Relaxed structures from a DFT study of Bi on Si's site in Si (Fd-3m)

They can include metastable forms and reference structures, such as a clean host or a free molecule. Learned potentials proposed many of the starting structures, and made any amorphous part.

A periodic cell (BiSi255, charge +1), relaxed in HSE06:
256
Lattice="-10.8781 10.8781 10.8781 10.8781 -10.8781 10.8781 10.8781 10.8781 -10.8781" pbc="T T T"
Si 9.525 9.521 -9.515
Si 10.881 8.158 -8.157
Si 8.167 10.881 -8.155
Si 9.521 6.801 -6.798
Si 14.955 6.799 -6.798
Si 6.828 9.526 -6.769
Si 5.441 5.436 -5.434
Si 10.879 5.441 -5.44
Si 8.176 8.156 -5.421
Si 5.442 10.881 -5.43
Si 4.077 4.078 -4.076
Si 9.514 4.085 -4.082
Si 14.955 4.082 -4.08
Si 6.799 6.801 -4.076
Si 12.238 6.8 -4.079
Si 4.082 9.521 -4.072
Si 9.528 9.52 -4.069
Si 6.802 12.241 -4.073
Si 4.08 14.968 -4.069
Si 5.437 2.72 -2.718
Si 10.875 2.728 -2.722
Si 16.32 2.724 -2.722
Si 2.719 5.438 -2.716
Si 8.157 5.441 -2.718
Si 13.597 5.442 -2.72
Si 5.44 8.158 -2.716
Si 10.883 8.157 -2.714
Si 2.719 10.879 -2.716
Si 8.159 10.876 -2.717
Si 5.437 13.599 -2.717
Si 2.718 16.322 -2.714
Si 4.077 1.36 -1.359
Si 9.488 1.389 -1.368
Si 14.954 1.374 -1.357
Si 1.359 4.079 -1.358
Si 6.788 4.089 -1.361
Si 12.234 4.086 -1.362
Si 4.076 6.801 -1.359
Si 9.517 6.8 -1.359
Si 14.955 6.799 -1.357
Si 1.361 9.516 -1.359
Si 6.799 9.518 -1.358
Si 4.078 12.238 -1.358
Si 9.517 12.235 -1.358
Si 1.361 14.957 -1.359
Si 6.795 14.956 -1.358
Si 1.36 20.394 -1.357
Si 0.002 0.001 0
Si 5.435 0.001 0.001
Si 10.832 0.046 0.013
Si 16.363 0.046 -0.012
Si 2.719 2.719 0
Si 8.141 2.737 0.003
Si 13.597 2.734 0
Si 0.005 5.444 -0.001
Si 5.433 5.444 0.001
Si 10.877 5.442 0.001
Si 2.719 8.158 0
Si 8.158 8.158 0
Si 0.005 10.873 0.001
Si 5.433 10.873 -0.001
Si 10.877 10.875 0
Si 2.719 13.597 0
Si 8.14 13.58 -0.002
Si 0.002 16.316 0.001
Si 5.435 16.316 0
Si 1.361 1.36 1.36
Si 6.795 1.36 1.358
Si 12.24 1.374 1.358
Si 17.706 1.389 1.368
Si -1.35 4.09 1.362
Si 4.079 4.079 1.359
Si 9.517 4.082 1.358
Si 14.96 4.086 1.363
Si 1.362 6.801 1.359
Si 6.799 6.799 1.359
Si 12.24 6.799 1.358
Si 4.076 9.516 1.359
Si 9.517 9.517 1.36
Si 1.359 12.238 1.359
Si 6.788 12.227 1.362
Si -1.357 14.957 1.358
Si 4.077 14.957 1.36
Si 1.36 17.679 1.358
Si 15.107 -1.21 1.51
Si 5.435 -2.72 2.721
Si 2.718 -0.006 2.714
Si 8.153 0.003 2.723
Si 0.001 2.72 2.718
Si 5.437 2.718 2.718
Si 10.875 2.724 2.723
Si 16.32 2.728 2.723
Si -2.719 5.441 2.718
Si 2.719 5.438 2.717
Si 8.159 5.44 2.718
Si 13.597 5.442 2.721
Si -0.002 8.158 2.717
Si 5.439 8.159 2.717
Si 10.883 8.159 2.714
Si 2.719 10.879 2.717
Si 8.157 10.876 2.718
Si 0.001 13.599 2.718
Si 5.437 13.596 2.718
Si -2.715 16.314 2.723
Si 2.72 16.322 2.714
Si 10.832 -2.707 2.766
Si 16.363 -2.732 2.766
Si 13.585 0.046 2.766
Si 9.488 -4.088 4.109
Si 14.954 -4.077 4.094
Si 1.361 -1.36 4.08
Si 6.795 -1.362 4.08
Si 12.24 -1.362 4.094
Si 4.08 1.349 4.069
Si -1.355 1.363 4.083
Si 9.518 1.359 4.079
Si 14.965 1.389 4.109
Si -4.076 4.085 4.083
Si 1.361 4.078 4.077
Si 6.802 4.076 4.074
Si 12.239 4.082 4.08
Si -1.361 6.801 4.077
Si 4.082 6.796 4.073
Si 9.528 6.797 4.069
Si 1.356 9.521 4.073
Si 6.799 9.516 4.077
Si 12.237 9.517 4.08
Si -1.364 12.241 4.074
Si 4.077 12.238 4.077
Si 9.514 12.232 4.083
Si -4.08 14.958 4.079
Si 1.358 14.968 4.069
Si 6.793 14.954 4.083
Si 5.437 -5.438 5.44
Si 10.875 -5.442 5.448
Si 2.719 -2.72 5.439
Si 0.001 -0.002 5.44
Si 5.437 -0.002 5.438
Si 10.875 0.003 5.444
Si -2.72 2.72 5.44
Si 2.717 2.702 5.422
Si 8.158 2.719 5.439
Si -5.441 5.441 5.44
Si -0.004 5.436 5.435
Si 5.442 5.436 5.43
Si 10.879 5.44 5.438
Si -2.738 8.156 5.422
Si 2.719 8.158 5.425
Si 8.176 8.161 5.422
Si -0.004 10.881 5.43
Si 5.441 10.881 5.435
Si -2.721 13.598 5.439
Si 2.721 13.615 5.422
Si 8.141 -2.717 5.457
Si 13.597 -2.72 5.454
Si 13.595 2.737 5.457
Si 9.514 -6.802 6.805
Si 6.788 -4.081 6.809
Si 12.234 -4.082 6.806
Si 4.079 -1.362 6.799
Si 9.517 -1.362 6.802
Si 1.361 1.357 6.798
Si 6.802 1.354 6.796
Si 12.239 1.36 6.802
Si 4.087 4.05 6.77
Si -1.36 4.08 6.8
Si 9.523 4.076 6.796
Si -4.083 6.801 6.798
Si 1.362 6.801 6.785
Si 6.828 6.791 6.769
Si 12.239 6.799 6.799
Si -1.39 9.526 6.77
Si 4.076 9.516 6.785
Si 9.521 9.516 6.798
Si -4.086 12.241 6.796
Si 6.798 12.237 6.8
Si 1.351 12.267 6.769
Si 2.706 5.393 8.113
Si -0.047 8.146 8.113
Si 5.484 8.171 8.113
Si 2.731 10.924 8.113
Si 10.879 -8.16 8.161
Si 8.157 -5.438 8.161
Si 5.433 -2.719 8.164
Si 10.877 -2.719 8.162
Si 2.719 -0.003 8.158
Si 8.159 -0.002 8.16
Si -0.004 2.715 8.156
Si 5.441 2.71 8.156
Si 10.879 2.718 8.16
Si -2.725 5.436 8.156
Si 8.167 5.436 8.156
Si -5.443 8.158 8.158
Si 10.881 8.159 8.158
Si -8.158 10.873 8.164
Si -2.729 10.881 8.156
Si 8.163 10.881 8.156
Si 4.228 6.649 9.369
Si 1.209 9.668 9.369
Si 9.521 -9.518 9.521
Si 6.799 -6.796 9.521
Si 9.517 -4.079 9.52
Si 1.361 -1.361 9.521
Si 6.799 -1.361 9.519
Si 9.528 1.349 9.517
Si 4.082 1.353 9.516
Si 6.828 4.05 9.511
Si 1.362 4.065 9.521
Si -6.8 6.801 9.521
Si -1.375 6.801 9.521
Si 9.525 6.796 9.516
Si -4.087 9.521 9.516
Si 6.813 9.516 9.521
Si 8.176 -8.141 10.876
Si 5.44 -5.436 10.878
Si 2.719 -2.72 10.878
Si 8.158 -2.72 10.878
Si 5.439 -0.003 10.879
Si 2.719 2.705 10.878
Si 8.176 2.702 10.881
Si -0.047 5.393 10.866
Si 5.484 5.393 10.891
Si -8.159 8.158 10.878
Si -2.734 8.158 10.878
Bi 2.719 8.159 10.878
Si 8.172 8.158 10.878
Si 6.799 -4.078 12.238
Si 4.076 -1.361 12.236
Si 9.517 -1.36 12.237
Si 1.356 1.353 12.241
Si 6.799 1.357 12.236
Si -1.39 4.05 12.246
Si 4.076 4.065 12.236
Si -4.087 6.796 12.241
Si 6.813 6.801 12.236
Si -6.8 9.516 12.236
Si -1.375 9.516 12.236
Si 1.21 6.649 12.388
Si 5.433 -2.721 13.593
Si 2.719 -0.003 13.599
Si 8.157 -0.002 13.596
Si -0.004 2.71 13.601
Si 5.441 2.715 13.601
Si -2.729 5.436 13.601
Si 2.731 5.393 13.644
Si 6.788 -1.358 14.947
Si 4.078 -4.078 14.958
Si 4.077 1.357 14.958
Si 1.351 4.05 14.987
Si 2.719 -2.72 16.318
Si 0.001 -0.002 16.319
Si 5.437 -0.002 16.316
Si -2.721 2.719 16.318
Si 2.721 2.702 16.335
Si 4.077 -1.36 17.677
Si 1.358 1.349 17.687

A periodic cell (BiSi255, charge +1), relaxed in DD-r2SCAN (8.5% exact exchange):
256
Lattice="-10.8755 10.8755 10.8755 10.8755 -10.8755 10.8755 10.8755 10.8755 -10.8755" pbc="T T T"
Si 9.522 9.519 -9.513
Si 10.877 8.156 -8.155
Si 8.165 10.879 -8.153
Si 9.518 6.799 -6.796
Si 14.951 6.797 -6.796
Si 6.826 9.524 -6.767
Si 5.44 5.435 -5.432
Si 10.876 5.44 -5.438
Si 8.173 8.154 -5.42
Si 5.44 10.879 -5.428
Si 4.075 4.077 -4.075
Si 9.511 4.084 -4.081
Si 14.951 4.081 -4.079
Si 6.797 6.799 -4.075
Si 12.234 6.799 -4.078
Si 4.08 9.519 -4.071
Si 9.525 9.517 -4.068
Si 6.8 12.238 -4.072
Si 4.079 14.964 -4.068
Si 5.435 2.72 -2.717
Si 10.871 2.728 -2.721
Si 16.315 2.724 -2.721
Si 2.718 5.437 -2.715
Si 8.154 5.44 -2.717
Si 13.594 5.441 -2.719
Si 5.438 8.156 -2.715
Si 10.88 8.156 -2.713
Si 2.718 10.876 -2.715
Si 8.157 10.874 -2.716
Si 5.435 13.595 -2.717
Si 2.717 16.318 -2.713
Si 4.076 1.36 -1.359
Si 9.485 1.389 -1.367
Si 14.95 1.374 -1.356
Si 1.358 4.078 -1.357
Si 6.786 4.089 -1.36
Si 12.231 4.085 -1.362
Si 4.075 6.799 -1.358
Si 9.515 6.799 -1.359
Si 14.95 6.798 -1.357
Si 1.361 9.514 -1.358
Si 6.796 9.516 -1.357
Si 4.077 12.235 -1.357
Si 9.514 12.232 -1.357
Si 1.36 14.953 -1.359
Si 6.793 14.953 -1.357
Si 1.359 20.389 -1.357
Si 0.002 0.001 0
Si 5.434 0.001 0.001
Si 10.828 0.046 0.012
Si 16.358 0.046 -0.011
Si 2.718 2.719 0.001
Si 8.138 2.737 0.003
Si 13.593 2.733 0
Si 0.004 5.443 0
Si 5.431 5.443 0.002
Si 10.873 5.441 0.001
Si 2.718 8.157 0.001
Si 8.156 8.157 0.001
Si 0.004 10.87 0.001
Si 5.431 10.87 0
Si 10.873 10.872 0
Si 2.718 13.594 0
Si 8.138 13.577 -0.002
Si 0.002 16.312 0.001
Si 5.434 16.312 0
Si 1.36 1.36 1.36
Si 6.793 1.36 1.358
Si 12.236 1.374 1.357
Si 17.701 1.389 1.368
Si -1.35 4.089 1.361
Si 4.077 4.078 1.358
Si 9.514 4.081 1.358
Si 14.956 4.085 1.363
Si 1.36 6.8 1.359
Si 6.796 6.797 1.359
Si 12.236 6.798 1.358
Si 4.075 9.514 1.359
Si 9.515 9.514 1.36
Si 1.358 12.235 1.358
Si 6.786 12.225 1.362
Si -1.358 14.953 1.358
Si 4.076 14.953 1.36
Si 1.359 17.675 1.358
Si 15.103 -1.209 1.51
Si 5.434 -2.719 2.72
Si 2.717 -0.005 2.714
Si 8.151 0.003 2.722
Si 0.001 2.72 2.718
Si 5.435 2.718 2.718
Si 10.872 2.723 2.722
Si 16.315 2.728 2.723
Si -2.719 5.44 2.718
Si 2.718 5.437 2.716
Si 8.157 5.439 2.718
Si 13.593 5.441 2.72
Si -0.002 8.157 2.716
Si 5.438 8.157 2.717
Si 10.88 8.157 2.714
Si 2.718 10.877 2.716
Si 8.154 10.873 2.718
Si 0 13.596 2.717
Si 5.435 13.593 2.718
Si -2.715 16.31 2.722
Si 2.719 16.319 2.714
Si 10.828 -2.707 2.766
Si 16.358 -2.731 2.765
Si 13.582 0.046 2.765
Si 9.485 -4.086 4.109
Si 14.95 -4.076 4.093
Si 1.36 -1.36 4.079
Si 6.793 -1.361 4.08
Si 12.236 -1.362 4.093
Si 4.079 1.349 4.069
Si -1.355 1.363 4.082
Si 9.516 1.359 4.078
Si 14.961 1.389 4.109
Si -4.076 4.084 4.082
Si 1.36 4.078 4.076
Si 6.8 4.075 4.073
Si 12.236 4.081 4.079
Si -1.361 6.799 4.076
Si 4.08 6.794 4.072
Si 9.525 6.796 4.069
Si 1.355 9.519 4.072
Si 6.797 9.514 4.076
Si 12.234 9.514 4.079
Si -1.364 12.239 4.073
Si 4.075 12.236 4.076
Si 9.511 12.229 4.082
Si -4.08 14.954 4.078
Si 1.357 14.964 4.068
Si 6.79 14.95 4.082
Si 5.435 -5.436 5.439
Si 10.871 -5.441 5.448
Si 2.718 -2.719 5.438
Si 0.001 -0.002 5.439
Si 5.435 -0.002 5.437
Si 10.872 0.003 5.443
Si -2.719 2.719 5.439
Si 2.715 2.701 5.421
Si 8.156 2.718 5.438
Si -5.44 5.439 5.439
Si -0.004 5.435 5.434
Si 5.44 5.435 5.429
Si 10.876 5.439 5.437
Si -2.738 8.154 5.421
Si 2.718 8.157 5.424
Si 8.173 8.159 5.421
Si -0.004 10.879 5.429
Si 5.439 10.879 5.434
Si -2.721 13.595 5.438
Si 2.72 13.612 5.421
Si 8.155 13.594 5.439
Si 8.138 -2.717 5.456
Si 13.593 -2.719 5.452
Si 13.591 2.736 5.456
Si 9.511 -6.801 6.804
Si 6.786 -4.08 6.808
Si 12.231 -4.081 6.805
Si 4.077 -1.361 6.797
Si 9.514 -1.361 6.801
Si 1.36 1.356 6.797
Si 6.8 1.354 6.794
Si 12.236 1.36 6.801
Si 4.085 4.049 6.768
Si -1.36 4.079 6.798
Si 9.521 4.075 6.794
Si -4.083 6.799 6.797
Si 1.361 6.8 6.784
Si 6.826 6.789 6.768
Si 12.235 6.797 6.797
Si -1.39 9.524 6.768
Si 4.075 9.514 6.784
Si 9.518 9.514 6.797
Si -4.085 12.238 6.794
Si 6.796 12.234 6.798
Si 1.35 12.265 6.768
Si 2.706 5.392 8.111
Si -0.047 8.145 8.111
Si 5.482 8.169 8.112
Si 2.73 10.922 8.111
Si 10.876 -8.158 8.159
Si 8.154 -5.436 8.159
Si 5.431 -2.718 8.163
Si 10.873 -2.719 8.16
Si 2.718 -0.003 8.156
Si 8.157 -0.002 8.159
Si -0.004 2.714 8.154
Si 5.44 2.71 8.154
Si 10.876 2.718 8.159
Si -2.725 5.435 8.154
Si 8.165 5.435 8.154
Si -5.442 8.156 8.156
Si 10.877 8.157 8.156
Si -8.157 10.87 8.163
Si -2.729 10.879 8.154
Si 8.16 10.878 8.154
Si 4.227 6.647 9.367
Si 1.207 9.667 9.366
Si 9.518 -9.515 9.519
Si 6.797 -6.794 9.519
Si 9.515 -4.078 9.518
Si 1.361 -1.36 9.519
Si 6.796 -1.361 9.517
Si 9.525 1.349 9.515
Si 4.08 1.353 9.514
Si 6.826 4.049 9.509
Si 1.361 4.064 9.519
Si -6.799 6.799 9.519
Si -1.375 6.8 9.519
Si 9.522 6.794 9.514
Si -4.086 9.519 9.514
Si 6.81 9.514 9.519
Si 8.173 -8.139 10.874
Si 5.438 -5.435 10.876
Si 2.717 -2.719 10.876
Si 8.156 -2.719 10.876
Si 5.438 -0.003 10.876
Si 2.718 2.705 10.876
Si 8.173 2.701 10.878
Si -0.047 5.392 10.864
Si 5.482 5.392 10.888
Si -8.158 8.156 10.876
Si -2.734 8.157 10.876
Bi 2.717 8.157 10.876
Si 8.169 8.157 10.876
Si 6.796 -4.077 12.235
Si 4.075 -1.36 12.233
Si 9.515 -1.36 12.234
Si 1.355 1.353 12.239
Si 6.797 1.356 12.234
Si -1.39 4.048 12.243
Si 4.075 4.064 12.233
Si -4.086 6.794 12.238
Si 6.81 6.8 12.233
Si -6.799 9.514 12.233
Si -1.375 9.513 12.233
Si 1.207 6.646 12.387
Si 5.431 -2.72 13.589
Si 2.718 -0.003 13.596
Si 8.154 -0.001 13.593
Si -0.004 2.709 13.598
Si 5.439 2.714 13.598
Si -2.729 5.435 13.598
Si 2.73 5.392 13.641
Si 6.786 -1.358 14.944
Si 4.077 -4.077 14.955
Si 4.075 1.356 14.955
Si 1.35 4.048 14.984
Si 2.718 -2.719 16.314
Si 0 -0.002 16.315
Si 5.435 -0.002 16.313
Si 2.72 2.701 16.332
Si 4.076 -1.36 17.673
Si 1.357 1.349 17.684

A periodic cell (BiSi255, charge +1), relaxed in r2SCAN:
256
Lattice="-10.8885 10.8885 10.8885 10.8885 -10.8885 10.8885 10.8885 10.8885 -10.8885" pbc="T T T"
Si 9.534 9.53 -9.524
Si 10.891 8.166 -8.165
Si 8.175 10.892 -8.163
Si 9.53 6.807 -6.804
Si 6.835 9.536 -6.775
Si 5.447 5.441 -5.439
Si 10.889 5.446 -5.445
Si 8.184 8.164 -5.426
Si 5.447 10.892 -5.435
Si 4.081 4.082 -4.08
Si 9.523 4.089 -4.086
Si 14.969 4.086 -4.084
Si 6.805 6.807 -4.08
Si 12.249 6.807 -4.083
Si 4.086 9.53 -4.076
Si 9.537 9.529 -4.072
Si 6.808 12.253 -4.077
Si 4.084 14.982 -4.072
Si 5.442 2.723 -2.72
Si 10.885 2.731 -2.725
Si 16.335 2.727 -2.725
Si 2.722 5.443 -2.719
Si 8.165 5.446 -2.72
Si 13.61 5.447 -2.723
Si 5.445 8.166 -2.719
Si 10.893 8.165 -2.716
Si 2.721 10.889 -2.719
Si 8.167 10.887 -2.72
Si 5.442 13.612 -2.72
Si 2.721 16.338 -2.716
Si 4.081 1.361 -1.361
Si 9.497 1.391 -1.369
Si 14.969 1.375 -1.358
Si 1.361 4.083 -1.359
Si 6.794 4.094 -1.362
Si 12.246 4.09 -1.364
Si 4.08 6.808 -1.36
Si 9.526 6.807 -1.361
Si 14.969 6.806 -1.358
Si 1.363 9.525 -1.36
Si 6.805 9.527 -1.359
Si 4.082 12.25 -1.359
Si 9.526 12.246 -1.359
Si 1.362 14.971 -1.361
Si 6.802 14.971 -1.359
Si 1.361 20.414 -1.358
Si 0.002 0.001 0
Si 5.441 0.001 0
Si 10.841 0.046 0.012
Si 16.379 0.046 -0.011
Si 2.722 2.722 0
Si 8.148 2.74 0.003
Si 13.61 2.736 0
Si 0.005 5.45 -0.001
Si 5.438 5.45 0.001
Si 10.887 5.447 0
Si 2.722 8.166 0
Si 8.166 8.166 0
Si 0.005 10.883 0.001
Si 5.438 10.883 -0.001
Si 10.887 10.885 0
Si 2.722 13.611 0
Si 8.148 13.593 -0.002
Si 0.002 16.332 0
Si 5.441 16.332 0
Si 1.362 1.361 1.361
Si 6.802 1.362 1.359
Si 12.251 1.375 1.359
Si 17.723 1.391 1.37
Si -1.351 4.094 1.363
Si 4.082 4.083 1.36
Si 9.526 4.086 1.359
Si 14.974 4.09 1.364
Si 1.363 6.808 1.361
Si 6.805 6.805 1.36
Si 12.251 6.806 1.359
Si 4.08 9.525 1.361
Si 9.526 9.526 1.361
Si 1.361 12.25 1.36
Si 6.794 12.239 1.363
Si -1.359 14.971 1.359
Si 4.081 14.971 1.361
Si 1.361 17.696 1.359
Si 15.124 -1.208 1.514
Si 5.441 -2.722 2.723
Si 2.721 -0.005 2.717
Si 8.161 0.003 2.725
Si 0.001 2.723 2.721
Si 5.442 2.721 2.72
Si 10.885 2.727 2.725
Si 16.335 2.731 2.726
Si -2.722 5.446 2.721
Si 2.721 5.443 2.719
Si 8.167 5.446 2.72
Si 13.61 5.447 2.723
Si -0.002 8.166 2.719
Si 5.445 8.166 2.719
Si 10.893 8.167 2.717
Si 2.722 10.889 2.719
Si 8.165 10.886 2.721
Si 0.001 13.612 2.72
Si 5.442 13.609 2.721
Si -2.718 16.33 2.725
Si 2.722 16.338 2.717
Si 10.841 -2.71 2.769
Si 16.379 -2.734 2.769
Si 13.598 0.046 2.769
Si 4.081 -4.083 4.084
Si 9.497 -4.091 4.114
Si 14.969 -4.081 4.098
Si 1.362 -1.361 4.084
Si 6.802 -1.363 4.084
Si 12.251 -1.364 4.098
Si -1.356 1.365 4.087
Si 4.084 1.351 4.073
Si 9.527 1.36 4.083
Si 14.979 1.391 4.114
Si -4.08 4.089 4.087
Si 1.362 4.082 4.08
Si 6.808 4.08 4.077
Si 12.251 4.086 4.084
Si -1.362 6.807 4.08
Si 4.085 6.802 4.077
Si 9.537 6.804 4.073
Si 1.358 9.53 4.077
Si 6.805 9.525 4.08
Si 9.523 12.243 4.087
Si -1.365 12.253 4.077
Si 4.081 12.25 4.08
Si -4.084 14.972 4.083
Si 1.359 14.982 4.073
Si 6.799 14.968 4.087
Si 5.442 -5.443 5.446
Si 2.722 -2.722 5.445
Si 0.001 -0.002 5.446
Si 5.442 -0.002 5.443
Si 10.885 0.003 5.449
Si -2.722 2.723 5.445
Si 2.719 2.704 5.427
Si 8.166 2.721 5.444
Si -5.446 5.446 5.446
Si -0.003 5.441 5.44
Si 5.447 5.441 5.435
Si 10.89 5.446 5.443
Si -2.741 8.164 5.427
Si 2.722 8.166 5.431
Si 8.184 8.169 5.427
Si -0.004 10.892 5.435
Si 5.447 10.891 5.44
Si -2.723 13.611 5.444
Si 2.724 13.628 5.427
Si 10.885 -5.448 5.454
Si 8.148 -2.72 5.462
Si 13.61 -2.722 5.459
Si 13.608 2.74 5.462
Si 9.523 -6.809 6.812
Si 6.794 -4.085 6.816
Si 12.246 -4.086 6.812
Si 4.082 -1.363 6.805
Si 9.526 -1.363 6.809
Si 1.362 1.358 6.805
Si 6.808 1.355 6.802
Si 12.251 1.362 6.809
Si -1.361 4.084 6.806
Si 4.091 4.053 6.775
Si 9.533 4.08 6.802
Si -4.087 6.807 6.805
Si 1.363 6.808 6.791
Si 6.835 6.797 6.775
Si 12.251 6.805 6.805
Si -1.392 9.536 6.775
Si 4.08 9.525 6.791
Si 9.53 9.525 6.805
Si 6.804 12.249 6.806
Si -4.09 12.253 6.802
Si 1.352 12.28 6.775
Si 2.71 5.398 8.12
Si -0.047 8.155 8.12
Si 5.49 8.178 8.12
Si 2.733 10.935 8.12
Si 10.889 -8.168 8.169
Si 8.165 -5.443 8.169
Si 5.438 -2.721 8.172
Si 10.887 -2.722 8.17
Si 2.721 -0.003 8.166
Si 8.167 -0.002 8.168
Si -0.003 2.717 8.164
Si 5.447 2.713 8.163
Si 10.89 2.721 8.168
Si -2.727 5.441 8.164
Si 8.175 5.441 8.163
Si -5.448 8.166 8.166
Si 10.891 8.166 8.166
Si -8.166 10.883 8.172
Si -2.732 10.892 8.163
Si 8.17 10.891 8.164
Si 4.236 6.652 9.375
Si 1.207 9.68 9.375
Si 9.53 -9.527 9.53
Si 6.805 -6.802 9.53
Si 9.526 -4.083 9.529
Si 1.363 -1.362 9.53
Si 6.805 -1.363 9.528
Si 4.085 1.354 9.525
Si 9.537 1.351 9.526
Si 1.363 4.069 9.53
Si 6.835 4.053 9.52
Si -6.807 6.808 9.53
Si -1.376 6.808 9.53
Si 9.534 6.802 9.525
Si -4.09 9.53 9.525
Si 6.819 9.525 9.53
Si 8.184 -8.149 10.886
Si 5.445 -5.441 10.889
Si 2.722 -2.722 10.889
Si 8.166 -2.722 10.889
Si 5.445 -0.003 10.889
Si 2.722 2.708 10.889
Si 8.184 2.704 10.891
Si -0.047 5.398 10.877
Si 5.49 5.398 10.901
Si -8.167 8.166 10.889
Si -2.737 8.166 10.889
Bi 2.722 8.166 10.889
Si 8.18 8.166 10.889
Si 6.805 -4.082 12.25
Si 4.08 -1.362 12.247
Si 9.526 -1.361 12.248
Si 6.805 1.358 12.248
Si 4.08 4.069 12.247
Si 6.819 6.808 12.247
Si -6.807 9.525 12.247
Si -1.376 9.525 12.247
Si 1.358 1.354 12.253
Si -1.392 4.053 12.258
Si -4.09 6.802 12.253
Si 1.207 6.652 12.403
Si 5.438 -2.723 13.605
Si 2.722 -0.003 13.612
Si 8.165 -0.002 13.609
Si -0.004 2.713 13.614
Si 5.447 2.717 13.614
Si -2.732 5.441 13.614
Si 2.733 5.398 13.657
Si 4.082 -4.082 14.972
Si 1.361 -1.363 14.972
Si 6.794 -1.36 14.961
Si 4.081 1.358 14.973
Si 1.352 4.053 15.002
Si 2.722 -2.722 16.333
Si 0.001 -0.002 16.334
Si 5.442 -0.002 16.332
Si -2.723 2.721 16.334
Si 2.724 2.704 16.351
Si 4.081 -1.361 17.694
Si 1.359 1.351 17.705
